Relaxed surfaces of KAu3Pb6 (P21/m)

Miller indices refer to the conventional cell with roughly a = 11.0 Å, b = 4.8 Å, c = 11.1 Å, beta = 94.6°. A slab's termination, or an adsorbate's site, needn't be the most stable one. Unless it was free, the lattice is the bulk crystal's, which may come from another functional.

A (20-1) slab (12 Au, 4 K and 24 Pb atoms), relaxed in RPBE with the first 20 atoms held:
40
Lattice="4.8067 0 0 0 24.572 0 0 0 25.2271" pbc="T T F"
Au 1.202 2.904 10.564
Au 1.202 11.434 10.607
Pb 1.202 14.42 10.6
Au 1.202 19.379 10.831
Pb 3.605 9.778 11.244
Pb 1.202 22.407 11.205
Pb 3.605 4.603 11.267
Pb 3.605 1.138 11.425
Pb 3.605 17.492 11.472
K 1.202 7.219 12.263
K 3.605 13.09 12.964
Pb 1.202 2.818 13.755
Pb 1.202 19.172 13.802
Pb 1.202 10.532 13.983
Pb 1.202 15.707 13.96
Pb 3.605 22.475 14.022
Au 3.605 0.931 14.396
Pb 3.605 5.89 14.627
Au 3.605 8.876 14.621
Au 3.605 17.406 14.663
K 3.605 2.942 7.768
Pb 1.202 8.971 8.7
Pb 1.202 17.21 8.695
Pb 1.202 5.595 8.822
Pb 1.202 0.278 8.889
Pb 3.605 12.378 8.923
Au 3.605 15.429 9.334
Pb 3.605 20.368 9.308
Au 3.605 7.252 9.53
Au 3.605 23.284 9.621
Au 1.202 21.597 15.607
Au 1.202 13.058 15.697
Au 1.202 4.881 15.893
Pb 1.202 24.514 15.92
Pb 1.202 7.932 16.304
Pb 3.605 20.032 16.338
Pb 3.605 14.715 16.405
Pb 3.605 3.1 16.532
Pb 3.605 11.339 16.527
K 1.202 17.368 17.459

A (20-1) slab (12 Au, 4 K and 24 Pb atoms), relaxed in RPBE with the first 26 atoms held:
40
Lattice="4.8067 0 0 0 24.572 0 0 0 25.2271" pbc="T T F"
K 3.605 2.942 6.518
Pb 1.202 8.971 7.45
Pb 1.202 17.21 7.445
Pb 1.202 0.278 7.639
Pb 1.202 5.595 7.572
Pb 3.605 12.378 7.673
Au 3.605 15.429 8.084
Pb 3.605 20.368 8.058
Au 3.605 7.252 8.28
Au 3.605 23.284 8.371
Au 1.202 2.904 9.314
Au 1.202 11.434 9.357
Pb 1.202 14.42 9.35
Au 1.202 19.379 9.581
Pb 3.605 4.603 10.017
Pb 3.605 9.778 9.994
Pb 1.202 22.407 9.955
Pb 3.605 1.138 10.175
Pb 3.605 17.492 10.222
K 1.202 7.219 11.013
K 3.605 13.09 11.714
Pb 1.202 2.818 12.505
Pb 1.202 19.172 12.552
Pb 1.202 10.532 12.733
Pb 1.202 15.707 12.71
Pb 3.605 22.475 12.772
Au 3.605 0.925 13.242
Pb 3.605 5.998 13.332
Au 3.605 8.96 13.572
Au 3.605 17.429 13.577
Au 1.202 13.079 14.42
Au 1.202 21.592 14.351
Au 1.202 4.95 14.56
Pb 1.202 24.501 14.703
Pb 1.202 7.945 15.137
Pb 3.605 20.059 15.123
Pb 3.605 3.204 15.238
Pb 3.605 14.758 15.154
Pb 3.605 11.418 15.325
K 1.202 17.403 16.254

A (20-1) slab with N added as an adsorbate (24 Au, 8 K, 1 N and 48 Pb atoms), relaxed in RPBE with the first 52 atoms held:
81
Lattice="9.6135 0 0 0 24.572 0 0 0 25.2271" pbc="T T F"
K 3.605 2.942 6.518
K 8.412 2.942 6.518
Pb 1.202 8.971 7.45
Pb 6.008 8.971 7.45
Pb 1.202 17.21 7.445
Pb 6.008 17.21 7.445
Pb 1.202 0.278 7.639
Pb 6.008 0.278 7.639
Pb 1.202 5.595 7.572
Pb 6.008 5.595 7.572
Pb 3.605 12.378 7.673
Pb 8.412 12.378 7.673
Au 3.605 15.429 8.084
Au 8.412 15.429 8.084
Pb 3.605 20.368 8.058
Pb 8.412 20.368 8.058
Au 3.605 7.252 8.28
Au 8.412 7.252 8.28
Au 3.605 23.284 8.371
Au 8.412 23.284 8.371
Au 1.202 2.904 9.314
Au 6.008 2.904 9.314
Au 1.202 11.434 9.357
Au 6.008 11.434 9.357
Pb 1.202 14.42 9.35
Pb 6.008 14.42 9.35
Au 1.202 19.379 9.581
Au 6.008 19.379 9.581
Pb 3.605 4.603 10.017
Pb 8.412 4.603 10.017
Pb 3.605 9.778 9.994
Pb 8.412 9.778 9.994
Pb 1.202 22.407 9.955
Pb 6.008 22.407 9.955
Pb 3.605 1.138 10.175
Pb 8.412 1.138 10.175
Pb 3.605 17.492 10.222
Pb 8.412 17.492 10.222
K 1.202 7.219 11.013
K 6.008 7.219 11.013
K 3.605 13.09 11.714
K 8.412 13.09 11.714
Pb 1.202 2.818 12.505
Pb 6.008 2.818 12.505
Pb 1.202 19.172 12.552
Pb 6.008 19.172 12.552
Pb 1.202 10.532 12.733
Pb 6.008 10.532 12.733
Pb 1.202 15.707 12.71
Pb 6.008 15.707 12.71
Pb 3.605 22.475 12.772
Pb 8.412 22.475 12.772
Au 3.608 0.928 13.249
Au 8.41 0.937 13.248
Pb 3.601 5.982 13.305
Pb 8.406 5.977 13.317
Au 8.437 8.945 13.535
Au 3.599 8.963 13.456
Au 3.591 17.389 13.521
Au 8.422 17.397 13.512
N 9.086 12.855 14.337
Au 1.207 21.599 14.349
Au 6.012 21.6 14.343
Au 5.882 13.032 14.469
Au 1.567 13.109 14.536
Au 6.001 4.946 14.564
Au 1.195 4.961 14.571
Pb 1.197 24.507 14.701
Pb 6.012 24.514 14.711
Pb 5.97 7.931 15.095
Pb 1.239 7.959 15.121
Pb 3.594 20.041 15.073
Pb 8.426 20.055 15.093
Pb 3.596 3.21 15.246
Pb 8.41 3.222 15.254
Pb 8.266 14.748 15.251
Pb 3.736 14.826 15.291
Pb 3.699 11.27 15.41
Pb 8.111 11.187 15.509
K 1.201 17.418 16.216
K 6.014 17.531 16.25

A (20-1) slab with N added as an adsorbate (24 Au, 8 K, 1 N and 48 Pb atoms), relaxed in RPBE with the first 52 atoms held:
81
Lattice="9.6135 0 0 0 24.572 0 0 0 25.2271" pbc="T T F"
K 3.605 2.942 6.518
K 8.412 2.942 6.518
Pb 1.202 8.971 7.45
Pb 6.008 8.971 7.45
Pb 1.202 17.21 7.445
Pb 6.008 17.21 7.445
Pb 1.202 0.278 7.639
Pb 6.008 0.278 7.639
Pb 1.202 5.595 7.572
Pb 6.008 5.595 7.572
Pb 3.605 12.378 7.673
Pb 8.412 12.378 7.673
Au 3.605 15.429 8.084
Au 8.412 15.429 8.084
Pb 3.605 20.368 8.058
Pb 8.412 20.368 8.058
Au 3.605 7.252 8.28
Au 8.412 7.252 8.28
Au 3.605 23.284 8.371
Au 8.412 23.284 8.371
Au 1.202 2.904 9.314
Au 6.008 2.904 9.314
Au 1.202 11.434 9.357
Au 6.008 11.434 9.357
Pb 1.202 14.42 9.35
Pb 6.008 14.42 9.35
Au 1.202 19.379 9.581
Au 6.008 19.379 9.581
Pb 3.605 4.603 10.017
Pb 8.412 4.603 10.017
Pb 3.605 9.778 9.994
Pb 8.412 9.778 9.994
Pb 1.202 22.407 9.955
Pb 6.008 22.407 9.955
Pb 3.605 1.138 10.175
Pb 8.412 1.138 10.175
Pb 3.605 17.492 10.222
Pb 8.412 17.492 10.222
K 1.202 7.219 11.013
K 6.008 7.219 11.013
K 3.605 13.09 11.714
K 8.412 13.09 11.714
Pb 1.202 2.818 12.505
Pb 6.008 2.818 12.505
Pb 1.202 19.172 12.552
Pb 6.008 19.172 12.552
Pb 1.202 10.532 12.733
Pb 6.008 10.532 12.733
Pb 1.202 15.707 12.71
Pb 6.008 15.707 12.71
Pb 3.605 22.475 12.772
Pb 8.412 22.475 12.772
Au 3.618 0.917 13.219
Au 8.394 0.92 13.223
Pb 3.573 6.04 13.449
Pb 8.437 6.04 13.447
Au 3.628 8.977 13.534
Au 8.389 8.981 13.536
Au 3.606 17.388 13.572
Au 8.411 17.388 13.573
Au 1.202 21.573 14.342
Au 6.009 21.603 14.342
Au 1.201 13.089 14.41
Au 6.009 13.114 14.417
Au 6.004 5.013 14.485
Pb 1.201 24.456 14.689
Pb 6.004 24.475 14.742
N 1.21 3.259 14.89
Au 1.196 5.436 14.942
Pb 3.612 20.036 15.075
Pb 8.405 20.035 15.075
Pb 6.008 8.015 15.157
Pb 3.592 14.751 15.203
Pb 8.425 14.752 15.202
Pb 1.201 8.256 15.299
Pb 3.608 11.425 15.317
Pb 8.41 11.424 15.321
Pb 3.425 2.963 15.427
Pb 8.607 2.964 15.427
K 1.202 17.428 16.258
K 6.008 17.397 16.254

A (20-1) slab (24 Au, 8 K and 48 Pb atoms), relaxed in RPBE with the first 52 atoms held:
80
Lattice="9.6135 0 0 0 24.572 0 0 0 25.2271" pbc="T T F"
K 3.605 2.942 6.518
K 8.412 2.942 6.518
Pb 1.202 8.971 7.45
Pb 6.008 8.971 7.45
Pb 1.202 17.21 7.445
Pb 6.008 17.21 7.445
Pb 1.202 0.278 7.639
Pb 6.008 0.278 7.639
Pb 1.202 5.595 7.572
Pb 6.008 5.595 7.572
Pb 3.605 12.378 7.673
Pb 8.412 12.378 7.673
Au 3.605 15.429 8.084
Au 8.412 15.429 8.084
Pb 3.605 20.368 8.058
Pb 8.412 20.368 8.058
Au 3.605 7.252 8.28
Au 8.412 7.252 8.28
Au 3.605 23.284 8.371
Au 8.412 23.284 8.371
Au 1.202 2.904 9.314
Au 6.008 2.904 9.314
Au 1.202 11.434 9.357
Au 6.008 11.434 9.357
Pb 1.202 14.42 9.35
Pb 6.008 14.42 9.35
Au 1.202 19.379 9.581
Au 6.008 19.379 9.581
Pb 3.605 4.603 10.017
Pb 8.412 4.603 10.017
Pb 3.605 9.778 9.994
Pb 8.412 9.778 9.994
Pb 1.202 22.407 9.955
Pb 6.008 22.407 9.955
Pb 3.605 1.138 10.175
Pb 8.412 1.138 10.175
Pb 3.605 17.492 10.222
Pb 8.412 17.492 10.222
K 1.202 7.219 11.013
K 6.008 7.219 11.013
K 3.605 13.09 11.714
K 8.412 13.09 11.714
Pb 1.202 2.818 12.505
Pb 6.008 2.818 12.505
Pb 1.202 19.172 12.552
Pb 6.008 19.172 12.552
Pb 1.202 10.532 12.733
Pb 6.008 10.532 12.733
Pb 1.202 15.707 12.71
Pb 6.008 15.707 12.71
Pb 3.605 22.475 12.772
Pb 8.412 22.475 12.772
Au 3.604 0.918 13.239
Au 8.413 0.918 13.239
Pb 3.604 5.987 13.325
Pb 8.414 5.987 13.325
Au 3.605 8.961 13.551
Au 8.412 8.961 13.551
Au 3.605 17.413 13.577
Au 8.412 17.413 13.577
Au 1.202 21.598 14.344
Au 6.009 21.598 14.344
Au 1.202 13.084 14.412
Au 6.009 13.085 14.411
Au 1.202 4.952 14.569
Au 6.009 4.951 14.56
Pb 1.202 24.509 14.708
Pb 6.008 24.509 14.703
Pb 1.202 7.955 15.119
Pb 6.009 7.951 15.118
Pb 3.605 20.04 15.094
Pb 8.412 20.04 15.094
Pb 3.604 3.197 15.243
Pb 8.413 3.197 15.243
Pb 3.605 14.743 15.174
Pb 8.412 14.743 15.174
Pb 3.605 11.411 15.327
Pb 8.412 11.411 15.327
K 1.202 17.396 16.255
K 6.009 17.4 16.254

A (20-1) slab with O added as an adsorbate (24 Au, 8 K, 1 O and 48 Pb atoms), relaxed in RPBE with the first 52 atoms held:
81
Lattice="9.6135 0 0 0 24.572 0 0 0 25.2271" pbc="T T F"
K 3.605 2.942 6.518
K 8.412 2.942 6.518
Pb 1.202 8.971 7.45
Pb 6.008 8.971 7.45
Pb 1.202 17.21 7.445
Pb 6.008 17.21 7.445
Pb 1.202 0.278 7.639
Pb 6.008 0.278 7.639
Pb 1.202 5.595 7.572
Pb 6.008 5.595 7.572
Pb 3.605 12.378 7.673
Pb 8.412 12.378 7.673
Au 3.605 15.429 8.084
Au 8.412 15.429 8.084
Pb 3.605 20.368 8.058
Pb 8.412 20.368 8.058
Au 3.605 7.252 8.28
Au 8.412 7.252 8.28
Au 3.605 23.284 8.371
Au 8.412 23.284 8.371
Au 1.202 2.904 9.314
Au 6.008 2.904 9.314
Au 1.202 11.434 9.357
Au 6.008 11.434 9.357
Pb 1.202 14.42 9.35
Pb 6.008 14.42 9.35
Au 1.202 19.379 9.581
Au 6.008 19.379 9.581
Pb 3.605 4.603 10.017
Pb 8.412 4.603 10.017
Pb 3.605 9.778 9.994
Pb 8.412 9.778 9.994
Pb 1.202 22.407 9.955
Pb 6.008 22.407 9.955
Pb 3.605 1.138 10.175
Pb 8.412 1.138 10.175
Pb 3.605 17.492 10.222
Pb 8.412 17.492 10.222
K 1.202 7.219 11.013
K 6.008 7.219 11.013
K 3.605 13.09 11.714
K 8.412 13.09 11.714
Pb 1.202 2.818 12.505
Pb 6.008 2.818 12.505
Pb 1.202 19.172 12.552
Pb 6.008 19.172 12.552
Pb 1.202 10.532 12.733
Pb 6.008 10.532 12.733
Pb 1.202 15.707 12.71
Pb 6.008 15.707 12.71
Pb 3.605 22.475 12.772
Pb 8.412 22.475 12.772
Au 3.605 0.898 13.186
Au 8.412 0.892 13.248
Pb 3.605 5.983 13.329
Pb 8.412 5.993 13.333
Au 3.605 17.404 13.392
Au 3.605 8.967 13.534
Au 8.412 8.973 13.561
Au 8.412 17.386 13.554
Au 1.153 21.598 14.337
Au 6.057 21.598 14.337
Au 1.19 13.085 14.42
Au 6.02 13.085 14.42
Au 1.195 4.946 14.557
Au 6.015 4.946 14.557
Pb 1.225 24.52 14.7
Pb 5.985 24.52 14.7
Pb 1.208 7.965 15.11
Pb 6.002 7.965 15.11
Pb 3.605 14.718 15.097
Pb 8.412 19.92 15.097
Pb 3.605 3.164 15.202
Pb 8.412 3.182 15.242
Pb 8.412 14.795 15.179
Pb 3.605 19.919 15.227
Pb 3.605 11.398 15.34
Pb 8.412 11.432 15.327
K 1.407 17.374 16.685
K 5.803 17.374 16.685
O 3.605 18.622 16.883

A (20-1) slab with O added as an adsorbate (24 Au, 8 K, 1 O and 48 Pb atoms), relaxed in RPBE with the first 52 atoms held:
81
Lattice="9.6135 0 0 0 24.572 0 0 0 25.2271" pbc="T T F"
K 3.605 2.942 6.518
K 8.412 2.942 6.518
Pb 1.202 8.971 7.45
Pb 6.008 8.971 7.45
Pb 1.202 17.21 7.445
Pb 6.008 17.21 7.445
Pb 1.202 0.278 7.639
Pb 6.008 0.278 7.639
Pb 1.202 5.595 7.572
Pb 6.008 5.595 7.572
Pb 3.605 12.378 7.673
Pb 8.412 12.378 7.673
Au 3.605 15.429 8.084
Au 8.412 15.429 8.084
Pb 3.605 20.368 8.058
Pb 8.412 20.368 8.058
Au 3.605 7.252 8.28
Au 8.412 7.252 8.28
Au 3.605 23.284 8.371
Au 8.412 23.284 8.371
Au 1.202 2.904 9.314
Au 6.008 2.904 9.314
Au 1.202 11.434 9.357
Au 6.008 11.434 9.357
Pb 1.202 14.42 9.35
Pb 6.008 14.42 9.35
Au 1.202 19.379 9.581
Au 6.008 19.379 9.581
Pb 3.605 4.603 10.017
Pb 8.412 4.603 10.017
Pb 3.605 9.778 9.994
Pb 8.412 9.778 9.994
Pb 1.202 22.407 9.955
Pb 6.008 22.407 9.955
Pb 3.605 1.138 10.175
Pb 8.412 1.138 10.175
Pb 3.605 17.492 10.222
Pb 8.412 17.492 10.222
K 1.202 7.219 11.013
K 6.008 7.219 11.013
K 3.605 13.09 11.714
K 8.412 13.09 11.714
Pb 1.202 2.818 12.505
Pb 6.008 2.818 12.505
Pb 1.202 19.172 12.552
Pb 6.008 19.172 12.552
Pb 1.202 10.532 12.733
Pb 6.008 10.532 12.733
Pb 1.202 15.707 12.71
Pb 6.008 15.707 12.71
Pb 3.605 22.475 12.772
Pb 8.412 22.475 12.772
Au 8.412 17.355 13.148
Au 8.412 0.9 13.198
Au 3.605 0.87 13.262
Pb 3.605 6.045 13.343
Pb 8.412 6.006 13.328
Au 8.412 8.979 13.599
Au 3.605 17.403 13.583
Au 3.605 9.021 13.659
Au 1.172 21.57 14.346
Au 6.038 21.57 14.346
Au 1.21 13.108 14.43
Au 6 13.108 14.43
Au 1.216 4.966 14.551
Au 5.994 4.966 14.551
Pb 1.167 24.49 14.71
Pb 6.043 24.49 14.71
Pb 3.605 19.984 15.085
Pb 3.605 3.187 15.216
Pb 8.412 3.186 15.192
Pb 1.161 7.977 15.162
Pb 6.049 7.977 15.162
Pb 3.605 14.794 15.217
Pb 8.412 15.203 15.209
Pb 8.412 19.437 15.175
Pb 8.412 11.483 15.275
Pb 3.605 11.471 15.375
O 8.412 17.381 16.334
K 1.336 17.351 16.754
K 5.874 17.351 16.754

A (10-1) slab (12 Au, 4 K and 24 Pb atoms), relaxed in RPBE:
40
Lattice="4.8067 0 0 0 15.3206 0 0 0 31.284" pbc="T T F"
Pb 3.605 10.599 7.795
K 3.605 2.485 8.464
Pb 3.605 7.295 8.807
Au 1.202 9.157 8.82
Pb 1.202 14.903 8.839
Au 3.605 13.206 9.144
Pb 1.202 11.784 10.229
Pb 1.202 4.741 10.301
Au 1.202 1.696 11.066
Pb 1.202 7.95 11.529
Pb 3.605 15.088 11.492
Au 3.605 6.059 11.628
Pb 3.605 3.08 12.378
Pb 3.605 11.101 12.892
Au 3.605 13.845 14.201
Pb 1.202 0.539 14.27
K 1.202 5.097 14.258
Pb 3.605 7.895 14.274
Au 1.202 9.669 14.321
Pb 1.202 12.536 15.232
Pb 3.605 3.068 16.052
Au 3.605 5.936 16.963
Pb 1.202 7.709 17.01
K 3.605 10.508 17.026
Pb 3.605 15.066 17.014
Au 1.202 1.76 17.083
Pb 1.202 4.503 18.392
Pb 1.202 12.525 18.906
Au 1.202 9.545 19.656
Pb 1.202 0.516 19.792
Pb 3.605 7.654 19.755
Au 3.605 13.908 20.218
Pb 3.605 10.864 20.983
Pb 3.605 3.821 21.055
Au 1.202 2.399 22.14
Pb 3.605 0.701 22.445
Au 3.605 6.447 22.464
Pb 1.202 8.31 22.477
K 1.202 13.12 22.82
Pb 1.202 5.005 23.489

A (10-1) slab with H added as an adsorbate (24 Au, 1 H, 8 K and 48 Pb atoms), relaxed in RPBE with the first 40 atoms held:
81
Lattice="9.6135 0 0 0 15.3206 0 0 0 31.284" pbc="T T F"
Pb 3.605 10.599 6.545
Pb 8.412 10.599 6.545
K 3.605 2.485 7.214
K 8.412 2.485 7.214
Pb 3.605 7.295 7.557
Pb 8.412 7.295 7.557
Au 1.202 9.157 7.57
Au 6.008 9.157 7.57
Pb 1.202 14.903 7.589
Pb 6.008 14.903 7.589
Au 3.605 13.206 7.894
Au 8.412 13.206 7.894
Pb 1.202 11.784 8.979
Pb 6.008 11.784 8.979
Pb 1.202 4.741 9.051
Pb 6.008 4.741 9.051
Au 1.202 1.696 9.816
Au 6.008 1.696 9.816
Pb 3.605 15.088 10.242
Pb 8.412 15.088 10.242
Pb 1.202 7.95 10.279
Pb 6.008 7.95 10.279
Au 3.605 6.059 10.378
Au 8.412 6.059 10.378
Pb 3.605 3.08 11.128
Pb 8.412 3.08 11.128
Pb 3.605 11.101 11.642
Pb 8.412 11.101 11.642
Pb 1.202 0.539 13.02
Pb 6.008 0.539 13.02
K 1.202 5.097 13.008
K 6.008 5.097 13.008
Pb 3.605 7.895 13.024
Pb 8.412 7.895 13.024
Au 3.605 13.845 12.951
Au 8.412 13.845 12.951
Au 1.202 9.669 13.071
Au 6.008 9.669 13.071
Pb 1.202 12.536 13.982
Pb 6.008 12.536 13.982
Pb 3.605 3.058 14.8
Pb 8.412 3.057 14.819
Au 3.605 5.967 15.649
Au 8.412 5.902 15.759
Pb 1.176 7.711 15.751
Pb 6.035 7.711 15.751
K 3.605 10.497 15.79
K 8.412 10.487 15.774
Pb 8.412 15.045 15.776
Pb 3.605 15.067 15.762
Au 1.2 1.761 15.851
Au 6.011 1.761 15.851
Pb 1.268 4.529 17.136
Pb 5.942 4.529 17.136
Pb 1.158 12.486 17.654
Pb 6.052 12.486 17.654
Au 1.199 9.497 18.433
Au 6.012 9.497 18.433
Pb 1.153 0.446 18.525
Pb 6.057 0.446 18.525
Pb 3.605 7.616 18.486
Pb 8.412 7.613 18.517
Au 3.605 13.848 18.794
Au 8.412 13.87 19.002
Pb 8.412 3.758 19.734
Pb 3.605 10.834 19.685
Pb 3.605 3.934 19.803
Pb 8.412 10.829 19.759
Au 1.187 2.368 20.869
Au 6.023 2.368 20.869
Pb 3.605 0.629 21.053
Pb 8.412 0.648 21.208
Au 8.412 6.325 21.208
Au 3.605 6.481 21.242
Pb 1.165 8.221 21.234
Pb 6.045 8.221 21.234
K 1.31 13.093 21.679
K 5.9 13.093 21.679
Pb 1.211 4.93 22.267
Pb 5.999 4.93 22.267
H 3.605 14.417 22.437

A (10-1) slab with O added as an adsorbate (24 Au, 8 K, 1 O and 48 Pb atoms), relaxed in RPBE with the first 40 atoms held:
81
Lattice="9.6135 0 0 0 15.3206 0 0 0 31.284" pbc="T T F"
Pb 3.605 10.599 6.545
Pb 8.412 10.599 6.545
K 3.605 2.485 7.214
K 8.412 2.485 7.214
Pb 3.605 7.295 7.557
Pb 8.412 7.295 7.557
Au 1.202 9.157 7.57
Au 6.008 9.157 7.57
Pb 1.202 14.903 7.589
Pb 6.008 14.903 7.589
Au 3.605 13.206 7.894
Au 8.412 13.206 7.894
Pb 1.202 11.784 8.979
Pb 6.008 11.784 8.979
Pb 1.202 4.741 9.051
Pb 6.008 4.741 9.051
Au 1.202 1.696 9.816
Au 6.008 1.696 9.816
Pb 3.605 15.088 10.242
Pb 8.412 15.088 10.242
Pb 1.202 7.95 10.279
Pb 6.008 7.95 10.279
Au 3.605 6.059 10.378
Au 8.412 6.059 10.378
Pb 3.605 3.08 11.128
Pb 8.412 3.08 11.128
Pb 3.605 11.101 11.642
Pb 8.412 11.101 11.642
Pb 1.202 0.539 13.02
Pb 6.008 0.539 13.02
K 1.202 5.097 13.008
K 6.008 5.097 13.008
Pb 3.605 7.895 13.024
Pb 8.412 7.895 13.024
Au 3.605 13.845 12.951
Au 8.412 13.845 12.951
Au 1.202 9.669 13.071
Au 6.008 9.669 13.071
Pb 1.202 12.536 13.982
Pb 6.008 12.536 13.982
Pb 8.412 2.999 14.782
Pb 3.605 3.039 14.852
Au 8.412 5.903 15.656
K 8.412 10.482 15.661
Au 3.605 5.876 15.847
Pb 1.222 7.687 15.78
Pb 5.988 7.687 15.78
K 3.605 10.441 15.766
Pb 3.605 15.025 15.778
Pb 8.412 15.013 15.766
Au 1.199 1.72 15.881
Au 6.011 1.72 15.881
Pb 1.129 4.479 17.187
Pb 6.081 4.479 17.187
Pb 1.352 12.648 17.621
Pb 5.858 12.648 17.621
Au 1.234 9.32 18.412
Au 5.976 9.32 18.412
Pb 8.412 7.436 18.471
Pb 1.241 0.555 18.63
Pb 5.969 0.555 18.63
Pb 3.605 7.475 18.584
Au 8.412 14.066 18.905
Pb 8.412 10.935 19.112
Au 3.605 13.969 19.134
Pb 3.605 3.657 19.71
Pb 3.605 10.822 19.671
Pb 8.412 3.866 19.893
Au 1.217 2.392 20.99
Au 5.993 2.392 20.99
Au 3.605 6.194 21.246
Pb 8.412 0.709 21.276
Au 8.412 6.528 21.305
Pb 3.605 0.638 21.37
Pb 0.559 8.925 21.357
Pb 6.651 8.925 21.357
O 8.412 10.699 21.409
K 0.893 12.754 21.589
K 6.317 12.754 21.589
Pb 1.139 4.988 22.257
Pb 6.071 4.988 22.257

A (10-1) slab with O added as an adsorbate (24 Au, 8 K, 1 O and 48 Pb atoms), relaxed in RPBE with the first 40 atoms held:
81
Lattice="9.6135 0 0 0 15.3206 0 0 0 31.284" pbc="T T F"
Pb 3.605 10.599 6.545
Pb 8.412 10.599 6.545
K 3.605 2.485 7.214
K 8.412 2.485 7.214
Pb 3.605 7.295 7.557
Pb 8.412 7.295 7.557
Au 1.202 9.157 7.57
Au 6.008 9.157 7.57
Pb 1.202 14.903 7.589
Pb 6.008 14.903 7.589
Au 3.605 13.206 7.894
Au 8.412 13.206 7.894
Pb 1.202 11.784 8.979
Pb 6.008 11.784 8.979
Pb 1.202 4.741 9.051
Pb 6.008 4.741 9.051
Au 1.202 1.696 9.816
Au 6.008 1.696 9.816
Pb 3.605 15.088 10.242
Pb 8.412 15.088 10.242
Pb 1.202 7.95 10.279
Pb 6.008 7.95 10.279
Au 3.605 6.059 10.378
Au 8.412 6.059 10.378
Pb 3.605 3.08 11.128
Pb 8.412 3.08 11.128
Pb 3.605 11.101 11.642
Pb 8.412 11.101 11.642
Pb 1.202 0.539 13.02
Pb 6.008 0.539 13.02
K 1.202 5.097 13.008
K 6.008 5.097 13.008
Pb 3.605 7.895 13.024
Pb 8.412 7.895 13.024
Au 3.605 13.845 12.951
Au 8.412 13.845 12.951
Au 1.202 9.669 13.071
Au 6.008 9.669 13.071
Pb 1.202 12.536 13.982
Pb 6.008 12.536 13.982
Pb 8.424 3.05 14.833
Pb 3.591 3.054 14.851
Au 3.625 5.946 15.746
Au 8.39 5.912 15.732
K 8.404 10.504 15.693
Au 6.013 1.75 15.834
Pb 1.198 7.712 15.771
Pb 6.022 7.711 15.813
K 3.613 10.421 15.755
Pb 3.573 15.032 15.766
Pb 8.432 15.049 15.766
Au 1.194 1.712 15.891
Pb 1.234 4.519 17.126
Pb 6.001 4.52 17.261
Pb 1.365 12.63 17.582
Pb 5.823 12.608 17.581
Au 1.268 9.402 18.394
Pb 5.893 0.497 18.515
Pb 3.669 7.519 18.532
Pb 8.416 7.515 18.498
Au 5.977 9.431 18.587
Pb 1.204 0.491 18.654
Au 8.354 14.079 18.838
Pb 8.421 11.018 19.163
Au 3.568 13.945 19.156
Pb 3.588 10.869 19.699
Pb 3.235 3.489 19.778
Pb 8.666 3.684 19.849
Au 5.956 2.533 20.65
Pb 5.859 5.434 20.912
Au 2.964 6.138 21.076
Au 8.668 6.38 21.238
Pb 8.171 0.638 21.263
Au 1.149 1.969 21.29
Pb 1.173 8.39 21.266
Pb 3.752 0.572 21.421
O 8.168 11.027 21.412
Pb 7.022 9.04 21.498
K 6.17 12.815 21.626
K 0.744 12.667 21.688
Pb 1.006 4.627 22.578

A (10-1) slab (24 Au, 8 K and 48 Pb atoms), relaxed in RPBE with the first 40 atoms held:
80
Lattice="9.6135 0 0 0 15.3206 0 0 0 31.284" pbc="T T F"
Pb 3.605 10.599 6.545
Pb 8.412 10.599 6.545
K 3.605 2.485 7.214
K 8.412 2.485 7.214
Pb 3.605 7.295 7.557
Pb 8.412 7.295 7.557
Au 1.202 9.157 7.57
Au 6.008 9.157 7.57
Pb 1.202 14.903 7.589
Pb 6.008 14.903 7.589
Au 3.605 13.206 7.894
Au 8.412 13.206 7.894
Pb 1.202 11.784 8.979
Pb 6.008 11.784 8.979
Pb 1.202 4.741 9.051
Pb 6.008 4.741 9.051
Au 1.202 1.696 9.816
Au 6.008 1.696 9.816
Pb 3.605 15.088 10.242
Pb 8.412 15.088 10.242
Pb 1.202 7.95 10.279
Pb 6.008 7.95 10.279
Au 3.605 6.059 10.378
Au 8.412 6.059 10.378
Pb 3.605 3.08 11.128
Pb 8.412 3.08 11.128
Pb 3.605 11.101 11.642
Pb 8.412 11.101 11.642
Pb 1.202 0.539 13.02
Pb 6.008 0.539 13.02
K 1.202 5.097 13.008
K 6.008 5.097 13.008
Pb 3.605 7.895 13.024
Pb 8.412 7.895 13.024
Au 3.605 13.845 12.951
Au 8.412 13.845 12.951
Au 1.202 9.669 13.071
Au 6.008 9.669 13.071
Pb 1.202 12.536 13.982
Pb 6.008 12.536 13.982
Pb 3.606 3.036 14.8
Pb 8.411 3.035 14.8
Au 3.603 5.918 15.705
Au 8.414 5.915 15.705
Pb 1.201 7.704 15.767
Pb 6.01 7.705 15.766
K 3.605 10.503 15.776
K 8.413 10.505 15.779
Pb 3.605 15.03 15.762
Pb 8.412 15.028 15.765
Au 1.201 1.742 15.853
Au 6.009 1.739 15.857
Pb 1.203 4.495 17.142
Pb 6.006 4.498 17.135
Pb 6.009 12.532 17.646
Pb 1.201 12.533 17.653
Au 1.202 9.538 18.415
Au 6.007 9.528 18.397
Pb 3.602 7.652 18.509
Pb 8.414 7.653 18.507
Pb 1.203 0.513 18.552
Pb 6.008 0.508 18.555
Au 3.605 13.912 18.952
Au 8.411 13.914 18.954
Pb 3.615 10.84 19.716
Pb 8.402 10.844 19.716
Pb 3.608 3.802 19.807
Pb 8.41 3.799 19.804
Au 1.203 2.392 20.896
Au 6.007 2.383 20.904
Pb 3.6 0.69 21.207
Pb 8.416 0.691 21.205
Au 3.605 6.443 21.212
Au 8.412 6.436 21.209
Pb 1.197 8.307 21.246
Pb 6.012 8.301 21.236
K 1.204 13.086 21.548
K 6.007 13.107 21.556
Pb 1.202 5.002 22.237
Pb 6.009 4.997 22.237
